Relaxed point defects in Sr2Zr7O16 (R-3)

Each is one defect in a periodic cell, named by the atoms that it adds and removes. Nearby atoms may have rearranged, and its site needn't be the most stable one. Unless it was free, the lattice is the bulk crystal's, which may come from another functional.

One interstitial Mn atom (MnO48Sr6Zr21, charge +3, atomic moments summing to 3.8 μB), loosely relaxed in r2SCAN:
76
Lattice="-3.2086 -1.8525 -8.9444 9.6257 -5.5574 0 0 -11.1148 0" pbc="T T T"
Sr 6.399 -14.808 -8.925
Zr -0.016 -7.397 -8.939
O 1.434 -12.932 -7.859
O 4.101 -11.434 -7.85
O 4.065 -14.522 -7.827
O 0.863 -8.97 -7.808
O -1.789 -7.372 -7.817
O 0.887 -5.861 -7.81
O -2.378 -3.378 -7.792
O 4.853 -7.398 -7.652
O -2.417 -11.67 -7.648
Mn 6.387 -7.439 -6.554
O 6.436 -14.821 -6.416
O -0.024 -11.123 -6.353
O 6.4 -11.129 -6.379
O 3.201 -9.244 -6.357
O 3.183 -5.571 -6.401
O -0.002 -3.672 -6.339
Zr 4.379 -15.022 -5.877
Zr 7.234 -12.964 -5.877
Zr 0.936 -12.947 -5.921
Zr 4.382 -10.948 -5.931
Zr 1.161 -9.461 -5.875
Zr 1.185 -5.346 -5.865
Zr -1.939 -4.114 -5.826
Zr -1.933 -10.752 -5.746
Zr 3.812 -7.368 -5.731
O 5.532 -8.775 -5.395
O -1.68 -1.922 -5.379
O 2.27 -14.505 -5.31
O 5.017 -13.05 -5.307
O 2.364 -11.374 -5.326
O -0.954 -8.903 -5.261
O 1.743 -7.473 -5.258
O -0.832 -5.854 -5.293
O 5.565 -5.789 -5.276
O 0.779 -12.727 -3.753
O 4.603 -10.997 -3.758
O 7.843 -16.58 -3.681
O 7.257 -12.718 -3.678
O 0.962 -9.581 -3.664
O 7.386 -9.615 -3.721
O 4.002 -7.17 -3.671
O 1.377 -5.486 -3.668
O 4.176 -4.022 -3.678
Zr 2.403 -11.108 -3.164
Zr 8.398 -7.644 -3.157
Zr 8.433 -14.558 -3.086
Zr 5.212 -13.172 -3.113
Zr 5.232 -9.065 -3.074
Zr -0.82 -5.576 -3.065
Zr 5.557 -5.547 -3.06
Zr 2.018 -3.501 -3.096
Zr 1.979 -7.625 -3.022
O 6.417 -14.818 -2.566
O 3.19 -12.945 -2.645
O 3.21 -9.273 -2.554
O 6.403 -7.409 -2.649
O -0.023 -3.694 -2.57
O -0.015 -7.411 -2.546
O 5.488 -12.646 -1.159
O 1.806 -11.139 -1.176
O 5.547 -9.54 -1.158
O 8.648 -7.112 -1.19
O 2.345 -4.001 -1.156
O 8.742 -15.108 -1.125
O 8.212 -11.144 -1.129
O 2.277 -7.112 -1.098
O 4.993 -5.591 -1.12
Zr 0.014 -11.164 -0.317
Sr 6.396 -14.805 -0.021
Zr 6.425 -11.14 -0.045
Sr 3.214 -9.268 -0.013
Sr 6.391 -7.426 -0.009
Sr 0 -3.713 -0.034
Sr 3.203 -1.857 -0.016

One interstitial Mn atom (MnO48Sr6Zr21, charge +1, atomic moments summing to 3.8 μB), loosely relaxed in r2SCAN:
76
Lattice="-3.2086 -1.8525 -8.9444 9.6257 -5.5574 0 0 -11.1148 0" pbc="T T T"
Zr 6.416 -18.517 -8.935
Sr 6.402 -14.803 -8.935
Zr 0.015 -7.43 -8.937
O 0.923 -9.069 -7.877
O 4.063 -14.509 -7.822
O 1.42 -12.917 -7.795
O -2.309 -11.434 -7.812
O 4.117 -11.437 -7.781
O -1.754 -7.398 -7.797
O 4.638 -7.366 -7.811
O 0.924 -5.918 -7.8
O -2.354 -3.399 -7.806
Mn 2.126 -11.025 -7.377
O 6.404 -14.817 -6.393
O 6.439 -11.113 -6.374
O 3.213 -9.281 -6.39
O 3.216 -5.547 -6.362
O -0.016 -3.725 -6.426
O -0.003 -11.137 -6.343
Zr 4.382 -15.023 -5.869
Zr 7.249 -12.962 -5.854
Zr -2.018 -10.907 -5.859
Zr 4.036 -7.402 -5.859
Zr 1.207 -5.357 -5.859
Zr -2.025 -3.92 -5.859
Zr 0.75 -13.017 -5.797
Zr 4.496 -10.877 -5.776
Zr 1.102 -9.389 -5.776
O 2.205 -14.511 -5.274
O 5.03 -13.018 -5.278
O 2.375 -11.372 -5.279
O -0.997 -8.939 -5.271
O 5.452 -8.945 -5.258
O 1.836 -7.447 -5.277
O -0.84 -5.797 -5.271
O 5.57 -5.803 -5.289
O -1.399 -1.942 -5.265
O 7.8 -16.59 -3.678
O 0.83 -12.718 -3.669
O 7.255 -12.717 -3.665
O 7.384 -9.575 -3.656
O 4.055 -7.156 -3.664
O 1.396 -5.484 -3.666
O 4.177 -4.01 -3.692
O 4.624 -11.032 -3.642
O 0.941 -9.57 -3.621
Zr 8.433 -14.604 -3.06
Zr 5.213 -13.176 -3.103
Zr 2.358 -11.127 -3.105
Zr 5.235 -9.03 -3.055
Zr 2.004 -7.585 -3.084
Zr 8.425 -7.615 -3.081
Zr -0.824 -5.564 -3.105
Zr 5.579 -5.552 -3.114
Zr 2.035 -3.504 -3.072
O 3.203 -12.964 -2.597
O 3.198 -9.261 -2.584
O -0.009 -7.398 -2.589
O 6.421 -7.39 -2.595
O 0.004 -3.703 -2.553
O 6.404 -14.813 -2.55
O 1.762 -11.152 -1.152
O 4.976 -5.561 -1.158
O 8.744 -15.103 -1.116
O 5.486 -12.645 -1.139
O 8.206 -11.134 -1.138
O 5.537 -9.516 -1.089
O 2.272 -7.08 -1.138
O 8.728 -7.073 -1.144
O 2.355 -4.019 -1.13
Zr 6.446 -11.16 -0.078
Sr 3.042 -9.249 -0.116
Sr 6.484 -7.23 -0.104
Sr 6.406 -14.799 -0.005
Sr 0.008 -3.704 -0.004
Sr 3.196 -1.862 -0.005

One interstitial Mn atom (MnO48Sr6Zr21, charge -1, atomic moments summing to 2 μB), loosely relaxed in r2SCAN:
76
Lattice="-3.2086 -1.8525 -8.9444 9.6257 -5.5574 0 0 -11.1148 0" pbc="T T T"
Sr -0.026 -14.793 -8.94
O 1.297 -12.95 -7.939
O 4.191 -11.359 -7.9
O 4.081 -14.544 -7.836
O -2.306 -11.424 -7.818
O 0.776 -8.85 -7.797
O -1.811 -7.37 -7.834
O 4.626 -7.363 -7.819
O 0.918 -5.855 -7.829
O -2.365 -3.385 -7.819
Mn 2.407 -11.581 -7.108
O 6.41 -14.814 -6.405
O 6.467 -11.109 -6.361
O 3.202 -9.256 -6.404
O 3.208 -5.552 -6.365
O -0.028 -3.732 -6.392
O -0.015 -11.119 -6.323
Zr 4.387 -15.029 -5.877
Zr 7.256 -12.953 -5.865
Zr -2.013 -10.918 -5.858
Zr 1.136 -9.419 -5.89
Zr 4.029 -7.411 -5.864
Zr 1.193 -5.353 -5.866
Zr -2.035 -3.896 -5.867
Zr 0.84 -12.995 -5.809
Zr 4.458 -10.933 -5.807
O 2.226 -14.534 -5.266
O 5.047 -13.034 -5.276
O -0.994 -8.941 -5.275
O 5.452 -8.909 -5.267
O 1.827 -7.454 -5.277
O -0.822 -5.84 -5.275
O 5.558 -5.774 -5.277
O -1.486 -1.916 -5.27
O 2.351 -11.279 -5.178
O 7.812 -16.591 -3.67
O 7.264 -12.727 -3.664
O 7.392 -9.58 -3.674
O 0.958 -9.543 -3.653
O 4.046 -7.149 -3.674
O 1.389 -5.474 -3.66
O 4.172 -4.006 -3.673
O 0.827 -12.721 -3.612
O 4.663 -11.045 -3.603
Zr 8.442 -14.598 -3.088
Zr 5.215 -13.174 -3.087
Zr 2.37 -11.094 -3.074
Zr 5.241 -9.043 -3.084
Zr 2.006 -7.6 -3.1
Zr 8.418 -7.61 -3.098
Zr -0.82 -5.568 -3.102
Zr 5.579 -5.557 -3.105
Zr 2.008 -3.475 -3.078
O 6.416 -14.828 -2.566
O 3.199 -12.95 -2.604
O 0.002 -7.406 -2.596
O 6.41 -7.392 -2.592
O -0.015 -3.703 -2.553
O 3.211 -9.241 -2.548
O 8.236 -11.168 -1.158
O 5.571 -9.547 -1.154
O 2.28 -7.049 -1.154
O 4.958 -5.566 -1.154
O 8.747 -15.096 -1.131
O 5.492 -12.708 -1.142
O 1.759 -11.115 -1.128
O 8.691 -7.059 -1.143
O 2.313 -3.947 -1.13
Zr 6.436 -11.152 -0.082
Zr 9.611 -16.658 -0.006
Sr 6.409 -14.818 -0.016
Sr 9.619 -12.957 -0.001
Sr 3.162 -9.207 -0.017
Sr 9.614 -9.234 -0.01
Sr 6.4 -7.349 -0.015
Zr 3.178 -5.51 -0.02

One interstitial Mn atom (MnO48Sr6Zr21, charge -3, atomic moments summing to 2 μB), loosely relaxed in r2SCAN:
76
Lattice="-3.2086 -1.8525 -8.9444 9.6257 -5.5574 0 0 -11.1148 0" pbc="T T T"
Sr -0.032 -11.059 -8.931
Sr 6.41 -11.069 -8.852
Zr 6.399 -7.418 -8.942
O 4.071 -14.543 -7.853
O 1.306 -12.967 -7.936
O -2.294 -11.399 -7.833
O 4.181 -11.398 -7.849
O 0.76 -8.869 -7.81
O -1.815 -7.36 -7.838
O 4.62 -7.322 -7.818
O 0.933 -5.903 -7.824
O -2.406 -3.36 -7.782
Mn 2.413 -11.683 -7.007
O -0.047 -3.768 -6.688
O 6.399 -14.807 -6.417
O 3.24 -9.218 -6.443
O -0.015 -11.166 -6.283
O 6.495 -11.091 -6.3
O 3.185 -5.538 -6.347
Zr 4.377 -15.03 -5.882
Zr 7.255 -12.958 -5.861
Zr -2.012 -10.903 -5.867
Zr 1.165 -9.449 -5.923
Zr 4.019 -7.39 -5.852
Zr 0.688 -13.133 -5.804
Zr 4.483 -10.875 -5.774
Zr 1.145 -5.283 -5.816
Zr -1.927 -3.919 -5.79
O 2.264 -14.482 -5.332
O 5.034 -13.016 -5.295
O -0.988 -8.954 -5.296
O 1.849 -7.471 -5.262
O -0.807 -5.909 -5.301
O 5.558 -5.78 -5.293
O -1.548 -1.902 -5.304
O 5.439 -8.896 -5.228
O 2.402 -11.218 -5.139
O 7.79 -16.572 -3.691
O 7.256 -12.762 -3.689
O 4.054 -7.136 -3.657
O 4.202 -4.003 -3.712
O 0.802 -12.659 -3.627
O 4.692 -11.045 -3.571
O 7.337 -9.624 -3.615
O 0.954 -9.537 -3.644
O 1.462 -5.495 -3.623
Zr 1.888 -3.467 -3.153
Zr 8.441 -14.584 -3.093
Zr 5.202 -13.189 -3.115
Zr 2.38 -11.081 -3.079
Zr 5.245 -9.023 -3.073
Zr 8.466 -7.699 -3.133
Zr 1.998 -7.606 -3.097
Zr 5.603 -5.559 -3.116
Zr -0.761 -5.47 -3.137
O 3.172 -12.965 -2.675
O -0.005 -7.375 -2.624
O 6.438 -7.395 -2.606
O 6.412 -14.828 -2.537
O 3.22 -9.235 -2.53
O -0.012 -3.686 -2.272
O 5.469 -12.707 -1.166
O 8.218 -11.18 -1.173
O 4.978 -5.589 -1.159
O 2.351 -3.963 -1.169
O 8.752 -15.07 -1.137
O 1.766 -11.118 -1.123
O 5.565 -9.519 -1.124
O 2.271 -7.066 -1.143
O 8.686 -7.027 -1.142
Sr 3.179 -12.954 -0.109
Zr 6.431 -11.15 -0.109
Sr -0.009 -7.383 -0.025
Sr 6.407 -7.368 -0.003
Zr 3.186 -5.484 -0.034
Sr 6.393 -3.701 -0.002

One interstitial Mn atom (MnO48Sr6Zr21, charge +5, atomic moments summing to 3.8 μB), loosely relaxed in r2SCAN:
76
Lattice="-3.2086 -1.8525 -8.9444 9.6257 -5.5574 0 0 -11.1148 0" pbc="T T T"
Sr 6.386 -14.808 -8.908
Zr -0.014 -7.41 -8.938
O 4.057 -14.509 -7.857
O 1.436 -12.942 -7.861
O 4.1 -11.433 -7.866
O 0.875 -8.957 -7.816
O -1.786 -7.397 -7.819
O 0.896 -5.878 -7.818
O -2.419 -11.681 -7.635
O 4.89 -7.379 -7.633
O -2.491 -3.196 -7.65
Mn 6.401 -7.418 -6.551
O -0.014 -11.106 -6.391
O 6.42 -11.119 -6.406
O 3.213 -9.243 -6.365
O 3.196 -5.563 -6.388
O -0.027 -3.699 -6.38
O 6.406 -14.848 -6.343
Zr 4.326 -14.962 -5.92
Zr 0.895 -12.952 -5.93
Zr 7.232 -12.964 -5.866
Zr 4.38 -10.964 -5.94
Zr 1.179 -9.467 -5.86
Zr 1.185 -5.351 -5.855
Zr -1.945 -4.124 -5.761
Zr -1.894 -10.747 -5.738
Zr 3.813 -7.375 -5.733
O 5.567 -8.761 -5.403
O 5.681 -6.04 -5.397
O -1.629 -1.922 -5.391
O 2.241 -14.5 -5.32
O 5.003 -13.02 -5.326
O 2.355 -11.37 -5.33
O -0.946 -8.895 -5.265
O 1.745 -7.476 -5.257
O -0.83 -5.858 -5.27
O 0.779 -12.729 -3.757
O 4.603 -10.986 -3.766
O 4.212 -4.064 -3.756
O 7.835 -16.574 -3.682
O 7.26 -12.729 -3.68
O 0.962 -9.586 -3.666
O 7.399 -9.607 -3.699
O 4.013 -7.159 -3.677
O 1.383 -5.486 -3.668
Zr 2.403 -11.121 -3.174
Zr 8.426 -14.549 -3.092
Zr 5.217 -13.181 -3.124
Zr 5.226 -9.058 -3.08
Zr 8.41 -7.633 -3.136
Zr -0.801 -5.582 -3.053
Zr 5.562 -5.564 -3.069
Zr 2.01 -3.498 -3.122
Zr 1.976 -7.632 -3.045
O 3.2 -12.971 -2.665
O 6.409 -14.823 -2.559
O 3.205 -9.27 -2.56
O 6.414 -7.41 -2.636
O -0.006 -3.694 -2.562
O -0.006 -7.414 -2.531
O 5.485 -12.637 -1.175
O 1.807 -11.164 -1.171
O 5.54 -9.532 -1.162
O 8.672 -7.114 -1.167
O 8.725 -15.081 -1.116
O 8.223 -11.135 -1.121
O 2.284 -7.111 -1.096
O 4.992 -5.591 -1.141
O 2.344 -3.997 -1.149
Zr 0.003 -11.121 -0.345
Zr 6.413 -11.119 -0.069
Sr 6.396 -14.788 -0.025
Sr 3.24 -12.954 -0.036
Sr 3.228 -9.282 -0.024
Sr 9.602 -9.275 -0.031
Sr 6.4 -7.435 -0.011

One interstitial Mn atom (MnO48Sr6Zr21, charge -2, atomic moments summing to 1 μB), loosely relaxed in r2SCAN:
76
Lattice="-3.2086 -1.8525 -8.9444 9.6257 -5.5574 0 0 -11.1148 0" pbc="T T T"
Sr 3.215 -9.272 -8.903
Zr 6.365 -7.402 -8.87
Sr 3.193 -5.577 -8.911
O 4.174 -11.476 -7.989
O 4.068 -14.533 -7.807
O 1.452 -12.948 -7.816
O -2.322 -11.444 -7.772
O 0.909 -8.961 -7.812
O -1.765 -7.366 -7.822
O 4.601 -7.412 -7.807
O 0.895 -5.86 -7.838
O -2.357 -3.44 -7.824
O 6.434 -14.812 -6.446
O -0.008 -11.107 -6.373
O 6.406 -11.106 -6.358
O 3.299 -9.349 -6.389
O -0.015 -3.689 -6.415
O 3.196 -5.59 -6.341
Zr 4.39 -11.276 -5.989
Zr 4.394 -15.102 -5.867
Zr 0.82 -12.955 -5.876
Zr 7.285 -12.962 -5.867
Zr 1.183 -5.36 -5.89
Zr -2.052 -3.873 -5.867
Zr -2.005 -10.886 -5.836
Zr 1.154 -9.439 -5.777
Zr 4.094 -7.436 -5.74
O 2.25 -14.496 -5.303
O 5.061 -13.137 -5.297
O 2.357 -11.438 -5.266
O -1.005 -8.939 -5.281
O 5.738 -8.578 -5.265
O 1.59 -7.419 -5.333
O -0.863 -5.786 -5.284
O 5.571 -5.724 -5.265
O -1.336 -1.905 -5.259
Mn 3.391 -9.705 -4.511
O 4.861 -11.053 -3.768
O 7.747 -16.582 -3.66
O 0.8 -12.814 -3.671
O 7.269 -12.731 -3.675
O 1.379 -5.448 -3.697
O 4.179 -3.964 -3.664
O 0.651 -9.796 -3.582
O 7.444 -9.571 -3.639
O 3.991 -6.849 -3.57
Zr 2.113 -7.638 -3.209
Zr 5.198 -13.129 -3.086
Zr 5.342 -9.08 -3.121
Zr 8.405 -7.64 -3.078
Zr -0.776 -5.598 -3.113
Zr 5.579 -5.537 -3.053
Zr 2.044 -3.504 -3.101
Zr 8.403 -14.592 -3.036
Zr 2.063 -11.164 -3.008
O 3.185 -12.913 -2.618
O 3.213 -9.366 -2.572
O 0.058 -7.433 -2.635
O 6.379 -14.782 -2.508
O 6.422 -7.385 -2.544
O 0.007 -3.728 -2.505
O 8.202 -11.231 -1.174
O 2.378 -4.009 -1.158
O 8.717 -15.088 -1.075
O 5.46 -12.672 -1.124
O 5.541 -9.588 -1.115
O 2.333 -7.126 -1.126
O 8.739 -7.07 -1.147
O 5.029 -5.566 -1.084
O 1.762 -11.127 -0.985
Zr 6.409 -11.148 -0.074
Sr 3.224 -9.269 -0.025
Sr 0.035 -7.425 -0.021
Zr 3.234 -5.616 -0.018
Sr 0.038 -3.706 -0.029
Sr 3.195 -1.853 -0.001

One interstitial Mn atom (MnO48Sr6Zr21, atomic moments summing to 2.9 μB), loosely relaxed in r2SCAN:
76
Lattice="-3.2086 -1.8525 -8.9444 9.6257 -5.5574 0 0 -11.1148 0" pbc="T T T"
Zr 6.407 -18.513 -8.942
Sr 6.405 -14.801 -8.94
O 1.321 -12.958 -7.901
O 4.053 -14.504 -7.814
O -2.308 -11.426 -7.813
O 4.193 -11.418 -7.844
O 0.831 -8.947 -7.825
O -1.787 -7.381 -7.818
O 4.624 -7.367 -7.815
O 0.921 -5.885 -7.816
O -2.363 -3.387 -7.811
Mn 2.3 -11.363 -7.178
O 6.406 -14.814 -6.397
O 6.461 -11.104 -6.36
O 3.174 -9.291 -6.438
O 3.212 -5.548 -6.363
O -0.024 -3.731 -6.409
O 0.007 -11.109 -6.349
Zr 4.387 -15.028 -5.865
Zr 7.245 -12.95 -5.863
Zr -2.014 -10.91 -5.859
Zr 4.022 -7.412 -5.869
Zr 1.2 -5.347 -5.866
Zr -2.025 -3.907 -5.866
Zr 0.789 -12.993 -5.809
Zr 4.471 -10.885 -5.79
Zr 1.111 -9.392 -5.826
O 2.222 -14.499 -5.284
O 5.025 -13.021 -5.284
O -0.993 -8.936 -5.276
O 5.429 -8.929 -5.271
O 1.833 -7.452 -5.278
O -0.827 -5.823 -5.275
O 5.565 -5.796 -5.287
O -1.423 -1.914 -5.278
O 2.384 -11.334 -5.179
O 7.811 -16.587 -3.676
O 7.26 -12.726 -3.671
O 7.391 -9.569 -3.679
O 4.048 -7.153 -3.674
O 1.395 -5.472 -3.672
O 4.172 -4.009 -3.686
O 0.828 -12.728 -3.624
O 4.67 -11.04 -3.604
O 0.955 -9.55 -3.638
Zr 8.435 -14.598 -3.073
Zr 5.213 -13.171 -3.1
Zr 2.375 -11.108 -3.076
Zr 5.24 -9.036 -3.073
Zr 2.009 -7.591 -3.085
Zr 8.428 -7.612 -3.088
Zr -0.821 -5.566 -3.111
Zr 5.578 -5.556 -3.11
Zr 2.017 -3.482 -3.078
O 6.408 -14.823 -2.561
O 3.204 -12.956 -2.594
O 3.21 -9.248 -2.557
O -0.002 -7.399 -2.597
O 6.417 -7.391 -2.598
O -0.01 -3.71 -2.547
O 8.208 -11.162 -1.16
O 4.968 -5.571 -1.156
O 8.742 -15.093 -1.121
O 5.499 -12.684 -1.145
O 1.756 -11.13 -1.131
O 5.561 -9.528 -1.126
O 2.274 -7.067 -1.143
O 8.705 -7.066 -1.142
O 2.334 -3.986 -1.136
Zr 6.436 -11.159 -0.09
Sr 3.114 -9.236 -0.056
Sr 6.439 -7.312 -0.054
Sr 6.403 -14.81 -0.013
Zr 3.201 -5.544 -0.002
Sr 0.002 -3.692 -0.006
Sr 3.186 -1.847 -0.004

One interstitial Mn atom (MnO48Sr6Zr21, charge +2, atomic moments summing to 4.7 μB), loosely relaxed in r2SCAN:
76
Lattice="-3.2086 -1.8525 -8.9444 9.6257 -5.5574 0 0 -11.1148 0" pbc="T T T"
Sr 6.403 -14.811 -8.92
O 4.06 -14.523 -7.819
O 1.424 -12.937 -7.83
O 4.114 -11.434 -7.832
O 0.852 -8.968 -7.817
O -1.791 -7.376 -7.817
O 4.704 -7.388 -7.75
O 0.908 -5.889 -7.814
O -2.391 -3.34 -7.761
O -2.344 -11.514 -7.749
Mn 6.399 -7.418 -6.553
O 6.415 -14.802 -6.39
O -0.005 -11.109 -6.36
O 6.411 -11.123 -6.382
O 3.174 -9.265 -6.393
O 3.188 -5.557 -6.367
O 0.006 -3.721 -6.398
Zr 4.366 -15.01 -5.877
Zr 0.859 -12.963 -5.889
Zr 7.229 -12.951 -5.875
Zr 4.388 -10.929 -5.898
Zr 1.166 -9.472 -5.875
Zr 1.192 -5.357 -5.865
Zr -1.928 -10.745 -5.799
Zr 3.824 -7.402 -5.791
Zr -1.933 -4.096 -5.812
O 2.238 -14.502 -5.293
O 5.011 -13.034 -5.295
O 2.36 -11.375 -5.306
O -0.954 -8.897 -5.282
O 5.444 -8.895 -5.318
O 1.75 -7.48 -5.273
O -0.833 -5.85 -5.281
O 5.6 -5.834 -5.31
O -1.463 -1.95 -5.321
O 7.831 -16.571 -3.7
O 0.819 -12.725 -3.707
O 7.258 -12.723 -3.676
O 4.593 -11.028 -3.713
O 0.96 -9.582 -3.673
O 7.394 -9.616 -3.709
O 4.005 -7.161 -3.69
O 1.379 -5.489 -3.666
O 4.177 -4.032 -3.692
Zr 2.394 -11.127 -3.151
Zr 8.425 -14.563 -3.102
Zr 5.212 -13.17 -3.099
Zr 5.218 -9.063 -3.091
Zr 8.413 -7.638 -3.149
Zr -0.822 -5.578 -3.052
Zr 5.565 -5.558 -3.085
Zr 2.021 -3.502 -3.089
Zr 1.987 -7.62 -3.042
O 6.41 -7.414 -2.657
O 6.411 -14.822 -2.565
O 3.2 -12.964 -2.622
O 3.203 -9.27 -2.56
O -0.013 -7.414 -2.56
O -0.017 -3.698 -2.565
O 5.493 -12.64 -1.151
O 1.791 -11.152 -1.173
O 5.554 -9.551 -1.156
O 8.671 -7.095 -1.183
O 8.73 -15.086 -1.145
O 8.207 -11.14 -1.124
O 2.277 -7.105 -1.115
O 4.981 -5.602 -1.149
O 2.337 -3.998 -1.143
Zr -0.009 -11.119 -0.279
Sr 3.212 -12.972 -0.015
Zr 6.41 -11.119 -0.023
Sr 3.207 -9.27 -0.01
Sr 6.399 -7.416 -0.01
Zr 3.197 -5.552 0
Sr -0.007 -3.703 -0.023
Sr 6.398 -3.704 -0.011

One interstitial Mn atom (MnO48Sr6Zr21, charge +4, atomic moments summing to 2.9 μB), loosely relaxed in r2SCAN:
76
Lattice="-3.2086 -1.8525 -8.9444 9.6257 -5.5574 0 0 -11.1148 0" pbc="T T T"
Sr 6.394 -14.796 -8.913
Zr -0.021 -7.405 -8.935
O 4.056 -14.512 -7.85
O 1.434 -12.941 -7.862
O 4.104 -11.434 -7.864
O 0.872 -8.961 -7.809
O -1.797 -7.395 -7.813
O 0.893 -5.869 -7.813
O -2.422 -11.681 -7.631
O 4.881 -7.377 -7.631
O -2.499 -3.194 -7.642
Mn 6.391 -7.417 -6.547
O -0.018 -11.116 -6.375
O 6.417 -11.111 -6.4
O 3.216 -9.246 -6.358
O 3.198 -5.567 -6.383
O -0.033 -3.686 -6.367
O 6.408 -14.854 -6.346
Zr 4.331 -14.974 -5.918
Zr 0.913 -12.955 -5.932
Zr 7.233 -12.964 -5.878
Zr 4.377 -10.968 -5.943
Zr 1.172 -9.458 -5.876
Zr 1.178 -5.353 -5.873
Zr -1.945 -4.122 -5.754
Zr -1.895 -10.749 -5.728
Zr 3.802 -7.377 -5.724
O 5.561 -8.756 -5.4
O 5.668 -6.029 -5.395
O -1.655 -1.921 -5.383
O 2.245 -14.503 -5.319
O 5.006 -13.025 -5.33
O 2.358 -11.374 -5.33
O -0.949 -8.894 -5.263
O 1.74 -7.476 -5.253
O -0.831 -5.859 -5.272
O 0.773 -12.726 -3.756
O 4.608 -10.987 -3.768
O 7.835 -16.576 -3.675
O 7.258 -12.721 -3.681
O 0.955 -9.588 -3.661
O 7.388 -9.613 -3.697
O 4.01 -7.159 -3.67
O 1.377 -5.488 -3.665
O 4.211 -4.065 -3.748
Zr 2.399 -11.118 -3.176
Zr 8.425 -14.546 -3.093
Zr 5.221 -13.177 -3.125
Zr 5.223 -9.064 -3.069
Zr 8.408 -7.633 -3.133
Zr -0.805 -5.583 -3.052
Zr 2.011 -3.511 -3.097
Zr 1.977 -7.627 -3.02
Zr 5.555 -5.561 -3.041
O 3.2 -12.964 -2.675
O 6.413 -14.819 -2.56
O 3.203 -9.276 -2.559
O 6.412 -7.414 -2.637
O -0.018 -3.69 -2.565
O -0.015 -7.415 -2.533
O 5.482 -12.638 -1.176
O 1.804 -11.167 -1.168
O 5.537 -9.531 -1.156
O 8.666 -7.112 -1.164
O 2.345 -3.995 -1.152
O 8.724 -15.081 -1.113
O 8.221 -11.133 -1.121
O 2.28 -7.112 -1.097
O 4.999 -5.593 -1.134
Zr 0 -11.119 -0.345
Zr 6.413 -11.123 -0.063
Sr 6.38 -14.792 -0.024
Sr 3.241 -12.973 -0.037
Sr 3.228 -9.264 -0.021
Sr 6.387 -7.43 -0.004
Sr -0.009 -3.728 -0.036
